Relaxed structures from a DFT study of an O vacancy near the interface of SiO2 on Si(001) (model 2)

They can include metastable forms and reference structures, such as a clean host or a free molecule. Learned potentials proposed many of the starting structures, and made any amorphous part.

A periodic cell (H6O83Si167, charge +2), relaxed in r2SCAN:
256
Lattice="12.1738 0 0 0 12.1738 0 0.0833 -0.0539 29.9199" pbc="T T T"
H 12.162 8.095 0.032
Si 9.073 6.896 0.176
Si 7.006 10.692 0.52
Si 4.143 5.227 0.648
O 7.869 7.866 0.695
Si 0.938 0.355 0.824
O 8.637 5.505 0.889
H 3.53 1.199 1.141
Si 10.071 2.955 1.072
O 3.949 6.78 1.076
Si 11.177 7.7 1.057
Si 4.92 1.722 1.205
Si 0.037 4.053 1.178
O 2.047 11.378 1.178
Si 10.905 11.592 1.26
Si 7.325 8.806 1.934
O 2.999 9.061 1.919
Si 6.154 0.01 2.201
Si 8.749 4.55 2.215
Si 1.141 2.301 2.286
Si 4.753 3.725 2.353
Si 12.069 6.019 2.438
Si 3.575 7.614 2.422
Si 11.005 9.594 2.45
Si 9.925 1.102 2.484
Si 2.524 10.525 2.479
Si 6.749 4.247 3.525
Si 5.611 7.976 3.541
Si 7.93 0.631 3.636
Si 9.039 9.158 3.628
Si 4.37 11.474 3.63
Si 2.97 2.978 3.666
Si 1.8 6.632 3.698
Si 10.287 5.428 3.809
Si 0.625 10.186 3.842
Si 11.653 1.791 3.867
Si 6.149 6.096 4.906
Si 3.691 1.144 4.982
Si 7.319 2.455 4.99
Si 9.654 7.316 5.04
Si 4.951 9.691 5.033
Si 8.501 10.966 5.024
Si 2.414 4.805 5.051
Si 0.05 12.078 5.133
Si 10.989 3.633 5.16
Si 1.238 8.388 5.167
Si 4.299 5.469 6.318
Si 1.901 0.559 6.418
Si 5.498 1.824 6.358
Si 9.118 3.027 6.426
Si 7.864 6.693 6.42
Si 11.499 7.875 6.442
Si 3.101 9.083 6.418
Si 6.713 10.355 6.426
Si 10.338 11.533 6.42
Si 0.629 4.263 6.488
Si 4.901 3.654 7.728
Si 6.102 0.007 7.759
Si 9.747 1.19 7.774
Si 1.268 2.392 7.78
Si 8.523 4.867 7.774
Si 12.166 6.081 7.826
Si 3.692 7.258 7.761
Si 7.289 8.521 7.785
Si 10.946 9.715 7.797
Si 2.484 10.909 7.787
Si 7.926 0.601 9.129
Si 11.593 1.794 9.123
Si 3.08 3.051 9.124
Si 6.697 4.264 9.137
Si 1.834 6.731 9.141
Si 0.624 10.347 9.133
Si 4.29 11.588 9.137
Si 10.325 5.478 9.167
Si 5.46 7.931 9.154
Si 9.105 9.136 9.151
Si 3.678 1.221 10.513
Si 7.303 2.411 10.483
Si 10.965 3.615 10.472
Si 2.458 4.884 10.47
Si 6.119 6.114 10.49
Si 9.744 7.329 10.511
Si 1.233 8.548 10.535
Si 4.871 9.767 10.522
Si 8.532 10.964 10.518
Si 12.201 12.151 10.525
Si 9.127 2.996 11.83
Si 0.606 4.281 11.802
Si 4.277 5.514 11.83
Si 1.862 0.607 11.888
Si 5.494 1.83 11.89
Si 7.911 6.768 11.873
Si 11.544 7.986 11.881
Si 3.034 9.23 11.902
Si 6.689 10.413 11.87
Si 10.371 11.544 11.892
Si 8.519 4.859 13.107
Si 12.133 6.103 13.14
Si 9.729 1.176 13.236
Si 1.256 2.475 13.163
Si 4.914 3.698 13.195
Si 3.709 7.361 13.163
Si 7.371 8.641 13.242
Si 6.043 0.001 13.3
Si 10.986 9.772 13.357
Si 2.431 10.999 13.381
Si 1.797 6.791 14.388
Si 11.605 1.848 14.492
Si 3.076 3.092 14.528
Si 6.743 4.319 14.55
Si 10.277 5.483 14.482
Si 5.523 8.029 14.526
Si 7.888 0.576 14.632
Si 9.139 9.238 14.739
Si 0.599 10.428 14.801
Si 4.264 11.581 14.786
Si 2.561 5.043 15.712
Si 10.987 3.667 15.804
Si 6.377 6.265 15.824
Si 7.417 2.503 15.879
Si 9.418 7.176 15.885
Si 3.649 1.358 16.019
Si 1.178 8.415 15.964
Si 12.146 0.215 16.089
Si 4.872 9.645 16.127
Si 8.492 11.054 16.217
O 7.884 6.712 16.441
Si 0.611 4.567 16.994
Si 4.238 6.109 17.025
Si 11.506 7.381 17.121
Si 5.57 2.071 17.231
Si 9.362 2.679 17.23
Si 10.1 0.348 17.337
Si 3.23 8.294 17.28
Si 1.774 1.014 17.435
O 12.13 5.949 17.614
Si 6.734 10.043 17.585
O 5.373 3.442 18.084
O 5.99 0.928 18.289
H 2.161 12.057 18.317
O 11.382 8.259 18.466
Si 1.464 3.132 18.615
O 9.164 3.469 18.673
Si 4.312 4.495 18.712
O 3.042 8.588 18.878
O 2.947 3.678 19.025
Si 5.981 11.689 19.066
O 8.895 7.963 19.344
O 10.022 10.291 19.316
Si 7.332 8.475 19.368
O 6.33 7.191 19.528
Si 10.506 11.814 19.543
Si 10.307 8.736 19.557
O 4.484 11.452 19.651
O 0.547 3.222 19.947
O 12.061 12.017 19.988
O 4.886 5.055 20.108
Si 8.923 3.3 20.279
O 7.036 11.789 20.293
O 7.902 2.07 20.495
Si 2.949 8.391 20.489
H 7.153 9.286 20.592
Si 5.427 6.465 20.686
O 9.609 0.159 20.787
O 2.345 0.206 20.929
O 1.487 7.829 20.875
O 10.339 2.992 20.997
O 8.242 4.58 21.003
O 4.151 7.421 21.009
O 11.018 8.584 20.98
Si 3.607 11.35 21.01
Si 8.069 0.573 21.082
O 3.082 9.837 21.176
Si 0.765 0.193 21.327
Si 11.922 3.064 21.364
Si 0.089 7.839 21.698
O 11.792 6.297 21.774
O 0.276 1.622 21.939
O 6.324 6.059 21.977
Si 7.334 4.829 22.341
O 4.57 11.662 22.257
O 0.592 11.182 22.385
H 7.821 0.487 22.521
O 6.573 3.447 22.755
Si 11.999 5.034 22.766
O 0.25 8.657 23.097
O 8.248 5.217 23.626
O 1.194 5.375 23.562
Si 0.068 10.211 23.55
O 4.967 1.558 23.719
Si 4.601 -0.007 23.787
O 10.694 10.621 23.803
O 10.843 5.136 23.899
Si 6.107 2.627 24.081
O 3.14 11.905 24.438
Si 9.46 4.723 24.591
O 9.544 3.109 24.713
O 5.708 11.391 24.656
O 7.318 1.821 24.811
O 8.187 10.573 24.772
O 5.545 6.306 24.919
O 6.287 8.839 24.919
O 0.97 10.454 24.883
Si 9.709 11.025 25.019
O 5.473 3.696 25.102
O 3.191 5.123 25.062
Si 1.592 5.236 25.114
O 9.65 0.473 25.192
Si 6.705 10.34 25.342
Si 8.824 1.851 25.418
Si 4.712 5.047 25.502
Si 2.403 10.928 25.486
O 0.923 3.844 25.64
Si 6.042 7.543 25.833
O 3.349 9.657 25.829
O 1.147 6.522 26.021
O 9.291 5.402 26.062
O 10.275 10.15 26.252
O 2.919 2.31 26.48
O 7.403 7.166 26.623
O 0.452 1.438 26.838
Si 1.398 2.777 26.763
O 4.887 7.851 26.924
O 2.172 11.65 26.914
O 8.767 2.15 27.007
O 6.642 10.467 26.981
H 3.65 2.537 27.064
O 4.74 5.119 27.121
Si 8.306 5.971 27.219
Si 3.722 8.914 27.228
Si 1.047 7.318 27.439
O 11.978 8.399 27.436
Si 11.12 9.785 27.562
Si 0.914 0.118 27.687
O 7.332 4.762 27.72
O 2.397 8.165 27.777
O 12.029 11.09 27.888
O 5.462 2.862 28.06
Si 5.8 4.457 28.126
O 1.268 3.543 28.17
O 5.452 0.224 28.27
O 4.369 9.966 28.304
Si 5.777 10.794 28.336
O 9.313 0.076 28.487
Si 8.877 1.639 28.516
O 9.135 6.568 28.49
O 0.9 6.161 28.591
O 10.011 9.696 28.778
Si 5.859 1.608 29.016
O 1.282 0.656 29.178
Si 1.338 4.724 29.242
O 7.456 1.702 29.281
O 9.863 2.578 29.396
O 5.524 5.066 29.596
Si 9.395 11.016 29.568
O 2.885 4.752 29.769

A periodic cell (H6O83Si167), relaxed in r2SCAN:
256
Lattice="12.1738 0 0 0 12.1738 0 0.0833 -0.0539 29.9199" pbc="T T T"
H 12.147 8.11 0.021
Si 9.072 6.92 0.184
Si 7.017 10.709 0.535
Si 4.135 5.238 0.653
O 7.861 7.892 0.679
Si 0.94 0.373 0.828
O 8.629 5.53 0.889
H 3.532 1.214 1.13
Si 10.064 2.977 1.076
O 3.928 6.792 1.059
Si 11.178 7.722 1.065
Si 4.92 1.738 1.214
Si 0.03 4.075 1.192
O 2.057 11.398 1.16
Si 10.911 11.611 1.26
Si 7.327 8.816 1.946
O 3.009 9.083 1.89
Si 6.154 0.03 2.21
Si 8.746 4.571 2.217
Si 1.139 2.319 2.288
Si 4.747 3.743 2.36
Si 12.067 6.043 2.447
Si 3.568 7.633 2.415
Si 9.929 1.127 2.478
Si 11.014 9.621 2.454
Si 2.529 10.541 2.47
Si 6.748 4.267 3.528
Si 5.603 7.992 3.523
Si 7.936 0.649 3.633
Si 9.049 9.173 3.618
Si 4.365 11.486 3.625
Si 2.964 2.996 3.673
Si 1.808 6.661 3.693
Si 10.283 5.448 3.809
Si 0.645 10.204 3.832
Si 11.654 1.803 3.87
Si 6.142 6.117 4.905
Si 3.687 1.161 4.978
Si 7.319 2.473 4.987
Si 2.404 4.832 5.05
Si 9.653 7.339 5.045
Si 4.953 9.709 5.03
Si 8.507 10.985 5.016
Si 0.059 12.099 5.127
Si 10.981 3.65 5.154
Si 1.236 8.414 5.17
Si 4.299 5.481 6.316
Si 1.902 0.564 6.421
Si 5.497 1.834 6.353
Si 9.121 3.036 6.427
Si 7.869 6.703 6.412
Si 11.512 7.885 6.439
Si 3.112 9.093 6.412
Si 6.72 10.361 6.413
Si 10.345 11.542 6.407
Si 0.626 4.272 6.486
Si 6.108 0.019 7.746
Si 4.894 3.664 7.726
Si 9.749 1.199 7.767
Si 1.261 2.403 7.776
Si 8.514 4.877 7.774
Si 12.155 6.091 7.827
Si 3.692 7.276 7.759
Si 7.293 8.535 7.779
Si 10.949 9.732 7.788
Si 2.492 10.925 7.782
Si 7.93 0.601 9.123
Si 11.593 1.791 9.126
Si 3.077 3.05 9.125
Si 6.7 4.262 9.137
Si 1.842 6.727 9.137
Si 5.476 7.931 9.147
Si 9.119 9.136 9.14
Si 0.629 10.346 9.126
Si 4.301 11.586 9.13
Si 10.33 5.473 9.167
Si 3.679 1.221 10.507
Si 7.301 2.407 10.484
Si 10.955 3.612 10.477
Si 2.453 4.887 10.472
Si 6.115 6.114 10.49
Si 9.741 7.335 10.505
Si 1.235 8.554 10.523
Si 4.881 9.777 10.507
Si 8.536 10.968 10.508
Si 0.03 12.152 10.524
Si 9.13 2.982 11.833
Si 0.609 4.268 11.805
Si 4.287 5.502 11.83
Si 1.866 0.594 11.889
Si 5.493 1.818 11.888
Si 7.925 6.755 11.869
Si 11.553 7.969 11.876
Si 3.052 9.215 11.887
Si 6.702 10.402 11.864
Si 10.371 11.534 11.892
Si 8.515 4.849 13.111
Si 12.133 6.095 13.142
Si 9.726 1.166 13.242
Si 1.253 2.465 13.165
Si 4.909 3.683 13.201
Si 3.706 7.36 13.15
Si 7.368 8.635 13.232
Si 6.043 -0.01 13.298
Si 10.989 9.759 13.35
Si 2.439 10.984 13.371
Si 1.817 6.764 14.382
Si 11.608 1.83 14.494
Si 3.081 3.074 14.528
Si 6.753 4.3 14.547
Si 10.283 5.461 14.485
Si 5.534 7.999 14.519
Si 7.883 0.559 14.634
Si 9.14 9.212 14.732
Si 0.608 10.401 14.794
Si 4.263 11.559 14.786
Si 2.54 5.018 15.719
Si 10.982 3.645 15.815
Si 6.37 6.243 15.823
Si 7.407 2.486 15.888
Si 9.414 7.155 15.882
Si 3.647 1.341 16.021
Si 1.181 8.388 15.957
Si 12.152 0.193 16.083
Si 4.871 9.615 16.118
Si 8.494 11.033 16.206
O 7.882 6.692 16.45
Si 0.607 4.549 17.002
Si 4.238 6.079 17.026
Si 11.506 7.36 17.114
Si 5.562 2.053 17.232
Si 9.36 2.654 17.226
Si 10.1 0.326 17.323
Si 3.229 8.264 17.275
Si 1.772 0.996 17.436
O 12.121 5.93 17.633
Si 6.733 10.023 17.574
O 5.35 3.408 18.114
O 5.993 0.91 18.295
H 2.147 12.037 18.321
O 11.381 8.245 18.464
Si 1.452 3.117 18.614
O 9.171 3.432 18.687
Si 4.295 4.48 18.718
O 3.04 8.576 18.88
O 2.926 3.676 19.057
Si 5.986 11.668 19.058
O 10.021 10.277 19.331
O 8.892 7.949 19.354
Si 7.328 8.463 19.354
O 6.332 7.173 19.525
Si 10.506 11.804 19.525
Si 10.307 8.72 19.551
O 4.49 11.434 19.657
O 0.536 3.193 19.959
O 12.06 12.004 19.991
O 4.881 5.037 20.119
Si 8.921 3.281 20.285
O 7.036 11.772 20.295
O 7.893 2.061 20.527
Si 2.952 8.379 20.484
H 7.142 9.264 20.586
Si 5.425 6.45 20.678
O 9.612 0.157 20.774
O 2.346 0.194 20.939
O 1.492 7.818 20.889
O 10.33 2.983 21.029
O 8.242 4.57 21.002
O 4.154 7.411 21.012
O 11.019 8.568 20.978
Si 3.609 11.336 21.008
Si 8.071 0.553 21.079
O 3.083 9.824 21.182
Si 0.763 0.18 21.325
Si 11.919 3.045 21.371
Si 0.088 7.828 21.698
O 11.791 6.285 21.777
O 0.27 1.603 21.954
O 6.324 6.053 21.976
Si 7.335 4.826 22.335
O 4.568 11.652 22.261
O 0.593 11.165 22.383
H 7.833 0.449 22.521
O 6.575 3.446 22.758
Si 12 5.023 22.769
O 0.239 8.645 23.102
Si 0.066 10.201 23.55
O 8.249 5.219 23.621
O 1.192 5.38 23.566
O 4.967 1.556 23.717
Si 4.6 -0.01 23.786
O 10.694 10.622 23.805
O 10.845 5.135 23.906
Si 6.105 2.628 24.082
O 3.139 11.909 24.437
Si 9.457 4.726 24.592
O 9.538 3.111 24.71
O 5.707 11.393 24.659
O 7.314 1.822 24.816
O 8.186 10.577 24.775
O 5.55 6.31 24.923
O 6.287 8.844 24.924
O 0.973 10.448 24.88
Si 9.708 11.028 25.021
O 5.465 3.699 25.095
O 3.193 5.14 25.058
Si 1.594 5.247 25.118
O 9.647 0.476 25.189
Si 8.821 1.854 25.422
Si 6.704 10.345 25.353
Si 4.713 5.051 25.504
Si 2.402 10.931 25.487
O 0.93 3.852 25.64
Si 6.043 7.547 25.839
O 3.353 9.665 25.831
O 1.149 6.534 26.023
O 9.284 5.406 26.062
O 10.275 10.152 26.25
O 2.924 2.342 26.5
O 7.405 7.172 26.625
O 0.458 1.447 26.829
Si 1.396 2.792 26.776
O 4.885 7.856 26.925
O 2.172 11.66 26.91
O 8.77 2.16 27.006
O 6.644 10.474 26.987
H 3.646 2.542 27.106
O 4.74 5.123 27.12
Si 8.307 5.977 27.229
Si 3.726 8.926 27.234
Si 1.047 7.329 27.446
O 11.978 8.411 27.432
Si 11.117 9.796 27.568
Si 0.916 0.13 27.689
O 7.327 4.769 27.719
O 2.397 8.18 27.776
O 12.03 11.101 27.874
O 5.459 2.868 28.061
Si 5.796 4.463 28.135
O 1.239 3.557 28.174
O 5.459 0.234 28.27
O 4.376 9.978 28.303
Si 5.79 10.803 28.356
O 9.315 0.092 28.483
Si 8.881 1.654 28.521
O 9.137 6.578 28.492
O 0.903 6.171 28.59
O 10.008 9.716 28.776
Si 5.858 1.617 29.028
O 1.282 0.672 29.172
O 7.456 1.722 29.276
Si 1.331 4.733 29.259
O 9.862 2.604 29.389
O 5.519 5.08 29.596
Si 9.397 11.039 29.58
O 2.891 4.751 29.748

A periodic cell (H6O83Si167), relaxed in HSE06:
256
Lattice="12.1738 0 0 0 12.1738 0 0.0833 -0.0539 29.9199" pbc="T T T"
H 12.121 8.09 0.034
Si 9.049 6.911 0.202
Si 7.016 10.705 0.543
Si 4.125 5.239 0.665
O 7.843 7.883 0.699
Si 0.933 0.368 0.845
O 8.617 5.526 0.915
Si 10.052 2.976 1.093
O 3.938 6.788 1.085
Si 11.154 7.714 1.082
H 3.526 1.208 1.173
Si 4.917 1.73 1.237
Si 0.014 4.077 1.21
O 2.052 11.402 1.186
Si 10.908 11.605 1.283
O 3.002 9.08 1.907
Si 7.318 8.816 1.959
Si 6.156 0.023 2.222
Si 8.741 4.569 2.239
Si 1.13 2.32 2.294
Si 4.746 3.741 2.367
Si 3.563 7.634 2.43
Si 9.926 1.124 2.493
Si 12.051 6.043 2.465
Si 11.007 9.613 2.471
Si 2.525 10.538 2.485
Si 6.741 4.263 3.54
Si 5.597 7.997 3.536
Si 7.933 0.647 3.644
Si 9.04 9.173 3.628
Si 4.364 11.483 3.632
Si 2.959 2.995 3.674
Si 1.799 6.661 3.701
Si 10.275 5.447 3.826
Si 0.639 10.199 3.842
Si 11.65 1.804 3.877
Si 6.138 6.117 4.909
Si 3.684 1.16 4.977
Si 7.313 2.471 4.994
Si 4.949 9.71 5.039
Si 8.502 10.984 5.023
Si 2.398 4.829 5.051
Si 9.644 7.34 5.053
Si 0.054 12.097 5.13
Si 10.977 3.648 5.162
Si 1.23 8.411 5.178
Si 4.293 5.479 6.314
Si 1.898 0.564 6.418
Si 5.49 1.833 6.354
Si 9.116 3.034 6.429
Si 7.862 6.703 6.415
Si 11.505 7.884 6.441
Si 3.107 9.092 6.415
Si 6.716 10.362 6.418
Si 10.341 11.54 6.408
Si 0.622 4.272 6.488
Si 6.103 0.019 7.744
Si 4.889 3.664 7.721
Si 9.744 1.197 7.764
Si 1.257 2.402 7.771
Si 8.509 4.875 7.771
Si 12.149 6.091 7.824
Si 3.686 7.274 7.755
Si 7.287 8.534 7.778
Si 10.944 9.732 7.786
Si 2.486 10.925 7.779
Si 7.925 0.599 9.115
Si 11.589 1.789 9.117
Si 3.073 3.049 9.117
Si 6.694 4.261 9.13
Si 1.837 6.727 9.13
Si 5.469 7.93 9.141
Si 9.113 9.135 9.134
Si 0.624 10.346 9.119
Si 4.295 11.586 9.123
Si 10.325 5.473 9.161
Si 3.674 1.22 10.496
Si 7.295 2.405 10.471
Si 10.951 3.611 10.464
Si 2.448 4.887 10.46
Si 6.11 6.114 10.48
Si 9.736 7.335 10.496
Si 1.23 8.554 10.514
Si 4.874 9.777 10.496
Si 8.53 10.968 10.497
Si 12.198 12.151 10.513
Si 9.125 2.979 11.815
Si 0.604 4.269 11.787
Si 4.282 5.502 11.815
Si 6.694 10.404 11.847
Si 1.861 0.593 11.874
Si 5.489 1.816 11.873
Si 7.919 6.755 11.855
Si 11.548 7.969 11.862
Si 3.047 9.216 11.873
Si 10.366 11.532 11.877
Si 1.247 2.466 13.143
Si 8.511 4.846 13.088
Si 12.127 6.093 13.123
Si 3.701 7.361 13.132
Si 9.719 1.164 13.222
Si 4.907 3.683 13.18
Si 7.362 8.639 13.211
Si 6.036 -0.012 13.281
Si 10.985 9.761 13.334
Si 2.433 10.983 13.353
Si 1.809 6.766 14.358
Si 11.602 1.828 14.466
Si 3.076 3.073 14.498
Si 6.751 4.296 14.522
Si 10.278 5.454 14.46
Si 5.529 8.003 14.496
Si 7.878 0.557 14.612
Si 9.131 9.215 14.707
Si 0.605 10.401 14.775
Si 4.256 11.557 14.766
Si 2.538 5.018 15.684
Si 10.976 3.637 15.788
Si 6.369 6.245 15.787
Si 9.406 7.154 15.844
Si 7.402 2.482 15.864
Si 1.174 8.386 15.935
Si 3.639 1.344 15.992
Si 12.152 0.198 16.054
Si 4.864 9.615 16.097
Si 8.487 11.033 16.181
O 7.878 6.693 16.412
Si 0.605 4.545 16.963
Si 4.237 6.082 16.981
Si 11.495 7.351 17.079
Si 5.552 2.057 17.201
Si 9.355 2.648 17.198
Si 3.223 8.258 17.246
Si 10.1 0.325 17.285
Si 1.765 1.014 17.41
O 12.107 5.92 17.578
Si 6.722 10.036 17.553
O 5.343 3.419 18.065
O 5.971 0.919 18.271
H 2.142 12.06 18.298
O 11.367 8.202 18.445
Si 1.453 3.136 18.588
O 9.161 3.413 18.663
Si 4.297 4.492 18.677
O 3.03 8.542 18.854
O 2.928 3.693 19.015
Si 5.976 11.683 19.038
O 8.881 7.982 19.344
Si 7.319 8.489 19.342
O 10.082 10.274 19.279
O 6.328 7.2 19.521
Si 10.313 8.716 19.528
Si 10.523 11.808 19.486
O 4.489 11.448 19.652
O 0.554 3.228 19.94
O 12.066 12.039 19.965
O 4.885 5.051 20.073
Si 8.929 3.276 20.264
O 7.033 11.783 20.265
O 7.911 2.057 20.527
Si 2.948 8.368 20.46
H 7.131 9.299 20.567
O 9.612 0.138 20.726
Si 5.424 6.453 20.657
O 2.344 0.186 20.931
O 1.488 7.822 20.88
O 10.347 2.993 20.991
O 8.248 4.559 20.988
O 4.146 7.402 20.995
O 11.015 8.558 20.956
Si 3.605 11.331 20.996
Si 8.081 0.542 21.054
O 3.086 9.817 21.141
Si 0.761 0.201 21.305
Si 11.93 3.069 21.344
Si 0.087 7.84 21.689
O 11.798 6.301 21.799
O 0.289 1.631 21.926
O 6.323 6.039 21.948
Si 7.336 4.817 22.316
O 4.549 11.629 22.262
O 0.558 11.198 22.368
H 7.856 0.418 22.494
O 6.572 3.443 22.743
Si 11.992 5.028 22.774
O 0.234 8.677 23.079
Si 12.233 10.227 23.537
O 8.245 5.207 23.605
O 1.177 5.36 23.586
O 4.983 1.54 23.693
Si 4.607 -0.021 23.78
O 10.69 10.633 23.818
O 10.829 5.127 23.902
Si 6.1 2.629 24.064
O 3.157 11.915 24.455
Si 9.443 4.731 24.594
O 5.719 11.38 24.643
O 9.53 3.12 24.741
O 7.309 1.843 24.816
O 8.188 10.563 24.797
O 5.541 6.307 24.927
O 6.286 8.836 24.939
O 0.982 10.469 24.853
Si 9.704 11.032 25.033
O 5.434 3.696 25.061
Si 1.581 5.247 25.136
O 3.179 5.155 25.07
O 9.626 0.479 25.191
Si 8.809 1.859 25.434
Si 6.701 10.338 25.36
Si 4.701 5.048 25.497
Si 2.397 10.943 25.489
O 0.925 3.858 25.673
Si 6.026 7.541 25.849
O 3.332 9.672 25.846
O 1.132 6.534 26.036
O 9.254 5.422 26.056
O 10.281 10.165 26.261
O 2.907 2.343 26.532
O 7.376 7.166 26.65
Si 1.384 2.797 26.806
O 0.445 1.456 26.863
O 4.858 7.85 26.918
O 2.151 11.671 26.905
O 8.754 2.142 27.021
O 6.624 10.481 26.99
H 3.629 2.539 27.134
O 4.741 5.103 27.11
Si 8.286 5.973 27.241
Si 3.711 8.925 27.241
O 11.971 8.416 27.445
Si 1.034 7.331 27.456
Si 11.112 9.803 27.581
Si 0.908 0.132 27.705
O 7.313 4.759 27.727
O 2.384 8.179 27.782
O 12.028 11.102 27.89
O 5.442 2.859 28.081
Si 5.783 4.452 28.138
O 1.23 3.564 28.203
O 5.438 0.223 28.294
O 4.374 9.963 28.312
Si 5.779 10.798 28.366
O 9.316 0.099 28.517
Si 8.866 1.652 28.54
O 9.111 6.565 28.51
O 0.891 6.176 28.602
O 10.005 9.724 28.786
Si 5.841 1.606 29.044
O 1.278 0.659 29.191
O 7.437 1.705 29.283
Si 1.314 4.744 29.279
O 9.831 2.61 29.411
O 5.493 5.076 29.591
Si 9.396 11.039 29.6
O 2.866 4.768 29.784
